Relaxed structures: P3121 BeF2(10-11) on Fm-3m CaTe(100)

2 cells of BeF2(10-11) on 3 of CaTe(100), with [1-210] along [011]; the film is strained by +4.2% and −2.5% in the plane and +0.4% along its normal. The learned potential PET-MAD placed the film on the substrate, for up to three pairs of terminations. DFT then relaxed up to 6 Å on each side of the interface, with the rest of the substrate held and the rest of the film rigid, and the same atoms of each slab alone.

The interface (36 Be, 18 Ca, 72 F and 18 Te atoms), relaxed in r2SCAN+rVV10:
144
Lattice="4.497 0 0 0 13.491 0 0 0 50.4" pbc="T T F"
Te 0.003 -0.001 7.099
Te 0.003 4.496 7.099
Te 0.003 8.993 7.099
Ca 2.253 2.248 7.264
Ca 2.253 6.745 7.264
Ca 2.253 11.242 7.264
Ca 0.007 0.003 10.305
Ca 0.007 4.5 10.305
Ca 0.007 8.997 10.305
Te 2.251 2.25 10.356
Te 2.251 6.747 10.356
Te 2.251 11.244 10.356
Te 0 0 13.51
Ca 2.248 2.248 13.51
Te 0 4.497 13.51
Ca 2.248 6.745 13.51
Te 0 8.994 13.51
Ca 2.248 11.242 13.51
Ca 0 0 16.69
Te 2.248 2.248 16.69
Ca 0 4.497 16.69
Te 2.248 6.745 16.69
Ca 0 8.994 16.69
Te 2.248 11.242 16.69
Te 4.444 8.962 19.823
Te 4.429 13.463 19.834
Ca 2.178 2.207 19.878
Te 4.435 4.42 19.901
Ca 2.195 6.704 19.886
Ca 2.189 11.186 19.876
Ca 4.376 13.334 22.903
Te 2.18 6.744 23.015
Ca 4.444 8.967 22.957
Ca 4.406 4.516 23.105
Te 2.157 11.197 23.074
Te 2.08 2.06 23.216
F 3.938 4.107 25.193
F 0.035 9.373 25.337
Be 1.718 1.504 25.686
F 0.264 0.984 25.95
F 4.212 11.919 26.141
F 2.491 0.252 26.215
F 1.943 5.316 26.195
Be 2.949 4.116 26.316
F 2.313 7.925 26.308
Be 3.758 8.381 26.398
F 2.103 2.772 26.455
F 0.057 7.079 26.543
Be 0.205 10.519 26.55
Be 3.908 13.373 26.671
Be 1.531 6.653 26.805
F 3.817 9.565 27.422
F 1.445 10.741 27.453
F 3.751 4.276 27.641
F 4.015 13.357 28.217
F 1.676 6.492 28.342
Be 1.575 10.753 29.037
Be 3.809 4.058 29.152
F 2.133 1.189 29.25
F 4.338 7.898 29.308
F 0.161 2.786 29.474
Be 0.719 6.636 29.548
F 2.396 9.546 29.54
F 2.18 12.122 29.475
Be 3.042 13.433 29.45
F 2.407 3.739 29.707
F 0.19 10.507 29.693
F 4.362 5.359 29.789
Be 1.583 2.455 29.966
Be 3.84 9.212 29.971
F 3.838 0.107 30.788
F 1.589 6.853 30.788
F 1.592 2.157 31.485
F 3.841 8.902 31.485
Be 1.567 6.601 32.317
Be 3.816 13.346 32.317
F 4.328 3.688 32.421
F 2.079 10.433 32.421
F 2.393 5.325 32.637
F 0.145 12.071 32.637
Be 0.695 2.419 32.714
Be 2.943 9.165 32.714
F 0.145 6.257 32.794
F 2.393 13.003 32.794
F 4.32 1.156 33.003
F 2.071 7.902 33.003
Be 3.816 4.983 33.113
Be 1.568 11.728 33.113
F 1.589 2.676 33.945
F 3.838 9.422 33.945
F 3.841 4.726 34.641
F 1.592 11.472 34.641
Be 1.567 2.424 35.474
Be 3.816 9.17 35.474
F 2.079 6.257 35.578
F 4.328 13.002 35.578
F 2.393 1.149 35.793
F 0.145 7.895 35.793
Be 2.943 4.989 35.871
Be 0.695 11.734 35.871
F 0.145 2.081 35.951
F 2.393 8.826 35.951
F 2.071 3.725 36.16
F 4.32 10.471 36.16
Be 3.816 0.806 36.27
Be 1.568 7.552 36.27
F 3.838 5.246 37.102
F 1.589 11.991 37.102
F 3.841 0.55 37.798
F 1.592 7.295 37.798
Be 3.83 4.972 38.623
Be 1.581 11.717 38.623
F 2.048 2.062 38.684
F 4.297 8.807 38.684
F 0.175 3.719 38.934
F 2.423 10.465 38.934
Be 2.924 0.827 39.009
Be 0.676 7.572 39.009
F 2.421 4.628 39.133
F 0.173 11.374 39.133
F 4.323 6.284 39.34
F 2.074 13.029 39.34
Be 1.584 3.345 39.441
Be 3.832 10.091 39.441
F 3.784 1.134 40.252
F 1.536 7.88 40.252
F 1.627 3.026 40.931
F 3.876 9.771 40.931
Be 3.889 0.856 41.77
F 4.331 4.524 41.823
Be 1.641 7.602 41.77
F 2.082 11.27 41.823
F 2.488 6.28 41.898
F 0.239 13.025 41.898
Be 3.899 5.893 42.071
Be 1.65 12.638 42.071
F 2.518 0.339 42.323
Be 0.864 3.321 42.296
F 0.269 7.084 42.323
Be 3.112 10.067 42.296
F 4.455 2.034 42.515
F 2.207 8.779 42.515
F 1.701 3.768 43.372
F 3.949 10.513 43.372

The strained slab of P3121 BeF2(10-11) alone (36 Be and 72 F atoms), relaxed in r2SCAN+rVV10:
108
Lattice="4.497 0 0 0 13.491 0 0 0 32" pbc="T T F"
F 3.831 3.566 6.958
F 1.581 10.313 6.958
F 2.058 5.308 7.784
F 4.306 12.054 7.785
F 2.353 0.26 7.976
Be 2.967 4.017 8.005
F 0.106 7.005 7.976
Be 0.718 10.763 8.006
Be 1.486 1.454 8.215
Be 3.735 8.198 8.216
F 0.08 1.064 8.425
F 2.329 7.809 8.426
F 1.936 2.816 8.473
Be 1.48 6.483 8.526
F 4.185 9.56 8.473
Be 3.727 13.229 8.526
F 3.709 4.333 9.381
F 1.46 11.08 9.382
F 1.36 6.193 10.042
F 3.608 12.939 10.042
Be 3.658 4.003 10.867
Be 1.409 10.749 10.867
F 1.913 1.062 10.953
F 4.162 7.807 10.952
F 4.49 2.714 11.179
F 2.243 9.46 11.179
Be 0.507 6.513 11.286
Be 2.755 13.259 11.287
F 2.244 3.626 11.36
F 4.492 10.373 11.36
F 4.127 5.282 11.632
F 1.879 12.027 11.633
Be 1.409 2.368 11.669
Be 3.658 9.113 11.669
F 3.672 0.046 12.497
F 1.424 6.791 12.497
F 1.427 2.095 13.193
F 3.675 8.841 13.193
Be 1.401 6.539 14.025
Be 3.65 13.285 14.025
F 4.162 3.626 14.13
F 1.914 10.372 14.13
F 2.227 5.264 14.345
F 4.476 12.009 14.345
Be 0.529 2.358 14.422
Be 2.777 9.103 14.422
F 4.476 6.196 14.502
F 2.227 12.941 14.502
F 4.154 1.095 14.711
F 1.906 7.84 14.711
Be 3.651 4.921 14.822
Be 1.402 11.667 14.822
F 1.424 2.615 15.653
F 3.672 9.361 15.653
F 3.675 4.665 16.35
F 1.427 11.41 16.35
Be 1.401 2.363 17.182
Be 3.65 9.108 17.182
F 1.914 6.195 17.286
F 4.162 12.941 17.286
F 2.227 1.088 17.502
F 4.476 7.833 17.502
Be 2.777 4.927 17.579
Be 0.529 11.672 17.579
F 4.476 2.019 17.659
F 2.227 8.765 17.659
F 1.906 3.664 17.868
F 4.154 10.409 17.868
Be 3.651 0.745 17.978
Be 1.402 7.49 17.978
F 3.672 5.184 18.81
F 1.424 11.93 18.81
F 3.675 0.488 19.506
F 1.427 7.234 19.506
Be 3.664 4.91 20.332
Be 1.416 11.656 20.332
F 1.883 2.001 20.392
F 4.131 8.746 20.392
F 0.009 3.658 20.642
F 2.257 10.403 20.642
Be 2.759 0.765 20.718
Be 0.51 7.51 20.718
F 2.255 4.567 20.841
F 0.007 11.312 20.841
F 4.157 6.222 21.049
F 1.909 12.968 21.049
Be 1.418 3.284 21.15
Be 3.667 10.03 21.15
F 3.618 1.073 21.96
F 1.37 7.818 21.96
F 1.462 2.964 22.639
F 3.71 9.71 22.639
Be 3.723 0.795 23.479
F 4.165 4.463 23.531
Be 1.475 7.54 23.479
F 1.916 11.208 23.531
F 2.322 6.218 23.607
F 0.074 12.964 23.607
Be 3.733 5.831 23.779
Be 1.484 12.577 23.779
F 2.352 0.277 24.031
Be 0.698 3.26 24.005
F 0.103 7.023 24.031
Be 2.946 10.005 24.005
F 4.289 1.972 24.223
F 2.041 8.718 24.223
F 1.535 3.706 25.081
F 3.784 10.452 25.081
